Relaxed surfaces of CaHfO3 (Pnma)

Miller indices refer to the conventional cell with roughly a = 5.7 Å, b = 8.0 Å, c = 5.5 Å. A slab's termination, or an adsorbate's site, needn't be the most stable one. Unless it was free, the lattice is the bulk crystal's, which may come from another functional.

A (101) slab with F added as an adsorbate (8 Ca, 1 F, 8 Hf and 24 O atoms, net moment 1 μB), relaxed in r2SCAN with the first 24 atoms held:
41
Lattice="7.9688 0 0 0 7.9837 0 0 0 23.0203" pbc="T T F"
O 0.558 7.574 6.325
O 3.427 7.574 6.325
Ca 1.992 1.379 6.567
Ca 1.992 5.969 6.653
O 1.992 3.693 7.339
O 4.148 1.842 7.825
O 7.805 1.842 7.825
Hf 4.048 7.792 8.146
Hf 7.906 7.792 8.146
Hf 0.065 3.749 8.342
Hf 3.919 3.749 8.342
O 5.977 7.304 8.288
O 5.977 3.989 8.582
O 0.418 5.764 8.597
O 3.567 5.764 8.597
O 1.992 0.174 8.731
Ca 5.977 1.992 10.024
Ca 5.977 5.822 10.123
O 0.414 3.344 10.176
O 3.571 3.344 10.176
O 4.398 0.268 10.344
O 7.555 0.268 10.344
Ca 1.992 5.773 10.397
Ca 1.992 1.62 10.496
O 5.996 3.467 11.686
O 7.674 5.827 11.823
O 4.412 5.795 11.884
O 2.006 7.635 11.888
Hf 7.936 7.847 12.156
Hf 0.004 3.831 12.307
Hf 3.965 3.802 12.277
O 1.998 4.193 12.285
Hf 4.006 7.819 12.267
O 0.147 1.813 12.714
O 3.918 1.797 12.669
O 6.095 7.898 13.077
Ca 5.98 2.065 13.886
Ca 5.72 5.881 14.069
O 4.726 3.932 14.19
O 7.123 4.086 14.173
F 3.873 7.168 14.288

A (101) slab with F added as an adsorbate (8 Ca, 1 F, 8 Hf and 24 O atoms, net moment 1 μB), relaxed in r2SCAN with the first 24 atoms held:
41
Lattice="7.9688 0 0 0 7.9837 0 0 0 23.0203" pbc="T T F"
O 0.558 7.574 6.325
O 3.427 7.574 6.325
Ca 1.992 1.379 6.567
Ca 1.992 5.969 6.653
O 1.992 3.693 7.339
O 4.148 1.842 7.825
O 7.805 1.842 7.825
Hf 4.048 7.792 8.146
Hf 7.906 7.792 8.146
Hf 0.065 3.749 8.342
Hf 3.919 3.749 8.342
O 5.977 7.304 8.288
O 5.977 3.989 8.582
O 0.418 5.764 8.597
O 3.567 5.764 8.597
O 1.992 0.174 8.731
Ca 5.977 1.992 10.024
Ca 5.977 5.822 10.123
O 0.414 3.344 10.176
O 3.571 3.344 10.176
O 4.398 0.268 10.344
O 7.555 0.268 10.344
Ca 1.992 5.773 10.397
Ca 1.992 1.62 10.496
O 5.977 3.692 11.544
O 4.065 5.801 11.736
O 7.888 5.801 11.737
O 1.992 7.789 12.019
Hf 4.065 7.811 12.161
Hf 7.889 7.811 12.161
Hf 4.032 3.813 12.326
Hf 7.923 3.813 12.326
O 1.993 3.874 12.371
O 4.17 1.767 12.768
O 7.785 1.767 12.768
O 5.977 7.544 12.98
Ca 5.978 1.907 14.234
O 4.805 4.144 14.21
O 7.15 4.142 14.211
Ca 5.978 6.007 14.666
F 5.98 0.077 15.617

A (101) slab (8 Ca, 8 Hf and 24 O atoms), relaxed in r2SCAN with the first 24 atoms held:
40
Lattice="7.9688 0 0 0 7.9837 0 0 0 23.0203" pbc="T T F"
O 0.558 7.574 6.325
O 3.427 7.574 6.325
Ca 1.992 1.379 6.567
Ca 1.992 5.969 6.653
O 1.992 3.693 7.339
O 4.148 1.842 7.825
O 7.805 1.842 7.825
Hf 4.048 7.792 8.146
Hf 7.906 7.792 8.146
Hf 0.065 3.749 8.342
Hf 3.919 3.749 8.342
O 5.977 7.304 8.288
O 5.977 3.989 8.582
O 0.418 5.764 8.597
O 3.567 5.764 8.597
O 1.992 0.174 8.731
Ca 5.977 1.992 10.024
Ca 5.977 5.822 10.123
O 0.414 3.344 10.176
O 3.571 3.344 10.176
O 4.398 0.268 10.344
O 7.555 0.268 10.344
Ca 1.992 5.773 10.397
Ca 1.992 1.62 10.496
O 5.974 3.437 11.794
O 4.399 5.831 11.921
O 7.548 5.831 11.922
O 1.99 7.606 11.938
O 1.989 4.294 12.233
Hf 4.048 7.846 12.178
Hf 7.902 7.846 12.179
Hf 0.061 3.803 12.375
Hf 3.917 3.804 12.375
O 0.157 1.769 12.696
O 3.819 1.769 12.695
O 5.973 7.901 13.18
Ca 5.972 2.233 13.95
Ca 5.974 5.625 13.867
O 4.537 4.023 14.195
O 7.409 4.022 14.196

A (101) slab with F added as an adsorbate (8 Ca, 1 F, 8 Hf and 24 O atoms, net moment 1 μB), relaxed in HSE06+D4 with the first 24 atoms held:
41
Lattice="7.9688 0 0 0 7.9837 0 0 0 23.0203" pbc="T T F"
O 0.558 7.574 6.325
O 3.427 7.574 6.325
Ca 1.992 1.379 6.567
Ca 1.992 5.969 6.653
O 1.992 3.693 7.339
O 4.148 1.842 7.825
O 7.805 1.842 7.825
Hf 4.048 7.792 8.146
Hf 7.906 7.792 8.146
Hf 0.065 3.749 8.342
Hf 3.919 3.749 8.342
O 5.977 7.304 8.288
O 5.977 3.989 8.582
O 0.418 5.764 8.597
O 3.567 5.764 8.597
O 1.992 0.174 8.731
Ca 5.977 1.992 10.024
Ca 5.977 5.822 10.123
O 0.414 3.344 10.176
O 3.571 3.344 10.176
O 4.398 0.268 10.344
O 7.555 0.268 10.344
Ca 1.992 5.773 10.397
Ca 1.992 1.62 10.496
O 5.997 3.497 11.648
O 7.718 5.829 11.773
O 4.398 5.8 11.879
O 2.008 7.658 11.887
Hf 7.938 7.841 12.149
Hf 0.002 3.84 12.281
Hf 3.976 3.803 12.26
O 2.003 4.164 12.278
Hf 4.011 7.82 12.257
O 0.109 1.816 12.703
O 3.968 1.798 12.653
O 6.101 7.866 13.082
Ca 5.992 2.057 13.856
O 7.089 4.112 14.141
Ca 5.685 5.895 14.133
O 4.757 3.931 14.176
F 3.85 7.19 14.297

A (101) slab (8 Ca, 8 Hf and 24 O atoms), relaxed in HSE06+D4 with the first 24 atoms held:
40
Lattice="7.9688 0 0 0 7.9837 0 0 0 23.0203" pbc="T T F"
O 0.558 7.574 6.325
O 3.427 7.574 6.325
Ca 1.992 1.379 6.567
Ca 1.992 5.969 6.653
O 1.992 3.693 7.339
O 4.148 1.842 7.825
O 7.805 1.842 7.825
Hf 4.048 7.792 8.146
Hf 7.906 7.792 8.146
Hf 0.065 3.749 8.342
Hf 3.919 3.749 8.342
O 5.977 7.304 8.288
O 5.977 3.989 8.582
O 0.418 5.764 8.597
O 3.567 5.764 8.597
O 1.992 0.174 8.731
Ca 5.977 1.992 10.024
Ca 5.977 5.822 10.123
O 0.414 3.344 10.176
O 3.571 3.344 10.176
O 4.398 0.268 10.344
O 7.555 0.268 10.344
Ca 1.992 5.773 10.397
Ca 1.992 1.62 10.496
O 5.977 3.449 11.775
O 4.397 5.833 11.908
O 7.556 5.833 11.908
O 1.992 7.611 11.934
O 1.992 4.286 12.218
Hf 4.049 7.845 12.173
Hf 7.904 7.845 12.173
Hf 0.063 3.804 12.357
Hf 3.921 3.804 12.357
O 0.147 1.769 12.681
O 3.837 1.769 12.681
O 5.977 7.891 13.174
Ca 5.977 2.239 13.935
Ca 5.977 5.62 13.853
O 4.543 4.024 14.177
O 7.41 4.024 14.177
